Relaxed point defects in Rh2MnGa (Fm-3m)

Each is one defect in a periodic cell, named by the atoms that it adds and removes. Nearby atoms may have rearranged, and its site needn't be the most stable one. Unless it was free, the lattice is the bulk crystal's, which may come from another functional.

One Rh vacancy (Ga16Mn16Rh31, net moment 1 μB), relaxed in r2SCAN:
63
Lattice="6.0223 0 6.0223 -6.0223 6.0223 0 12.0325 -18.079 18.079" pbc="T T T"
Rh -1.505 1.536 1.505
Rh -4.486 4.518 1.505
Ga -0.027 -0.027 2.995
Mn 3.002 -0.001 3.02
Ga -3.009 3.013 3.009
Mn -0.001 3.002 3.02
Rh 1.501 -1.51 4.522
Rh -1.51 1.501 4.522
Rh 1.503 1.503 4.519
Rh -1.505 4.518 4.486
Mn 0.004 0.004 6.018
Ga 3.028 -0.027 6.05
Ga -0.027 3.028 6.05
Mn 3.002 3.002 6.023
Mn 3.099 -2.924 6.089
Mn 5.92 -0.102 6.124
Rh 4.501 -4.563 7.544
Rh 1.459 -1.522 7.544
Rh 1.501 1.501 7.533
Mn 5.955 -2.924 8.946
Mn 3.099 -0.067 8.946
Ga 3.035 -2.988 9.01
Ga 6.029 -6.015 9.053
Rh 4.513 -7.531 10.543
Rh 7.554 -7.516 10.513
Rh 1.508 -4.514 10.536
Rh 4.529 -4.491 10.513
Rh 7.535 -4.51 10.532
Rh 4.501 -1.522 10.585
Ga 6.019 -9.033 12.048
Ga 3.012 -6.025 12.048
Mn 6.022 -6.022 12.044
Ga 9.014 -6.015 12.038
Ga 6.029 -3.031 12.038
Mn 9.02 -9.047 12.06
Rh 7.554 -4.491 13.538
Rh 7.515 -10.552 13.562
Rh 4.508 -7.536 13.558
Rh 7.524 -7.531 13.554
Rh 10.53 -7.537 13.559
Rh 4.513 -4.52 13.554
Mn 9.026 -12.05 15.064
Ga 9.012 -9.055 15.077
Mn 6.017 -9.041 15.064
Mn 12.029 -9.047 15.069
Ga 6.019 -6.025 15.055
Mn 9.02 -6.038 15.069
Rh 10.516 -13.573 16.58
Rh 7.482 -10.585 16.607
Rh 10.527 -10.552 16.575
Rh 7.515 -7.54 16.575
Ga 12.037 -15.065 18.075
Ga 9.025 -12.052 18.075
Mn 12.047 -12.042 18.064
Mn 9.026 -9.041 18.073
Rh 13.532 -16.579 19.572
Rh 13.531 -13.573 19.596
Rh 10.56 -13.529 19.552
Rh 10.516 -10.558 19.596
Ga 15.041 -15.071 21.093
Ga 12.037 -12.052 21.087
Rh 16.562 -16.579 22.602
Rh 13.532 -13.55 22.602

One Mn vacancy (Ga16Mn15Rh32, net moment 4.6 μB), relaxed in r2SCAN:
63
Lattice="6.0223 0 6.0223 -6.0223 6.0223 0 12.0325 -18.079 18.079" pbc="T T T"
Rh -1.483 1.493 1.483
Rh -4.529 4.539 1.483
Ga 0 0 2.978
Mn 3.006 -0.009 3.016
Ga -2.986 3.037 2.986
Mn -0.009 3.006 3.016
Rh 1.502 -1.504 4.521
Rh -1.504 1.502 4.521
Rh 1.499 1.499 4.523
Rh -1.483 4.539 4.529
Mn 3.03 -2.992 6.008
Mn 0.006 0.006 6.017
Ga 3.045 0 6.022
Ga 0 3.045 6.022
Mn 3.006 3.006 6.031
Rh 4.505 -4.534 7.539
Rh 1.488 -1.517 7.539
Rh 4.529 -1.493 7.515
Rh 1.502 1.502 7.526
Ga 6.02 -6.024 9.038
Ga 3.032 -2.99 9.013
Mn 6.037 -2.992 9.014
Mn 3.03 0.015 9.014
Rh 4.508 -7.537 10.545
Rh 7.541 -7.518 10.525
Rh 1.512 -4.51 10.532
Rh 4.527 -4.503 10.525
Rh 7.519 -4.525 10.548
Rh 4.505 -1.517 10.556
Ga 9.029 -6.024 12.047
Ga 6.02 -3.016 12.047
Ga 6.013 -9.041 12.054
Mn 9.021 -9.046 12.059
Ga 3.004 -6.031 12.054
Mn 6.009 -6.036 12.058
Rh 10.541 -7.525 13.548
Rh 7.541 -4.503 13.54
Rh 7.513 -10.553 13.561
Rh 4.496 -7.549 13.571
Rh 7.522 -7.537 13.559
Rh 4.508 -4.523 13.559
Mn 9.013 -12.055 15.077
Mn 6.012 -9.054 15.077
Ga 8.999 -9.068 15.09
Mn 12.031 -9.046 15.068
Ga 6.013 -6.031 15.063
Mn 9.021 -6.036 15.068
Rh 10.52 -13.569 16.589
Rh 7.484 -10.583 16.605
Rh 10.528 -10.553 16.576
Rh 7.513 -7.538 16.576
Ga 12.034 -15.099 18.078
Ga 8.99 -12.055 18.078
Mn 12.048 -12.041 18.063
Mn 9.013 -9.054 18.077
Rh 13.536 -16.575 19.571
Rh 13.523 -13.569 19.591
Rh 10.554 -13.535 19.557
Rh 10.52 -10.567 19.591
Ga 15.027 -15.084 21.107
Ga 12.034 -12.055 21.122
Rh 16.563 -16.575 22.597
Rh 13.536 -13.549 22.597

One Ga vacancy (Ga15Mn16Rh32), relaxed in r2SCAN:
63
Lattice="6.0223 0 6.0223 -6.0223 6.0223 0 12.0325 -18.079 18.079" pbc="T T T"
Rh -1.502 1.511 1.502
Rh -4.511 4.521 1.502
Ga 0.011 0.011 3.004
Ga -3.013 3.009 3.013
Rh 1.504 -1.512 4.518
Rh -1.512 1.504 4.518
Rh 1.525 1.525 4.498
Rh -1.502 4.521 4.511
Mn 3.018 -3.005 6.017
Mn 0.024 0.024 5.998
Ga 3.018 0.011 6.011
Ga 0.011 3.018 6.011
Rh 4.503 -4.532 7.541
Rh 1.491 -1.519 7.541
Rh 4.519 -1.504 7.526
Rh 1.504 1.504 7.534
Ga 6.018 -6.027 9.038
Ga 3.007 -3.016 9.038
Mn 6.028 -3.005 9.027
Mn 3.018 0.006 9.027
Rh 4.509 -7.536 10.542
Rh 7.532 -7.522 10.535
Rh 4.523 -4.512 10.535
Rh 1.495 -4.528 10.55
Rh 7.503 -4.541 10.564
Rh 4.503 -1.519 10.554
Ga 9.029 -6.027 12.049
Ga 6.018 -3.016 12.049
Ga 6.002 -9.049 12.065
Mn 9.018 -9.049 12.059
Mn 5.988 -6.056 12.078
Ga 2.995 -6.043 12.065
Rh 10.554 -7.512 13.535
Rh 7.532 -4.512 13.544
Rh 7.515 -10.552 13.565
Rh 4.488 -7.557 13.579
Rh 7.525 -7.536 13.558
Rh 4.509 -4.519 13.558
Mn 9.029 -12.08 15.06
Mn 5.987 -9.037 15.06
Ga 9.026 -9.041 15.063
Mn 12.03 -9.049 15.071
Ga 6.002 -6.043 15.072
Mn 9.018 -6.037 15.071
Rh 10.496 -13.593 16.569
Rh 10.525 -10.552 16.574
Rh 7.519 -10.548 16.57
Rh 7.515 -7.542 16.574
Ga 12.034 -15.066 18.077
Ga 9.023 -12.055 18.077
Mn 12.019 -12.07 18.092
Mn 6.026 -12.04 18.063
Mn 9.029 -9.037 18.103
Rh 13.572 -16.54 19.586
Rh 10.527 -13.563 19.585
Rh 13.542 -13.593 19.616
Rh 10.496 -10.547 19.616
Mn 15.038 -18.052 21.095
Mn 12.06 -15.073 21.095
Ga 12.034 -12.055 21.088
Rh 16.548 -16.54 22.562
Rh 13.572 -13.563 22.562
Mn 15.038 -15.073 24.074
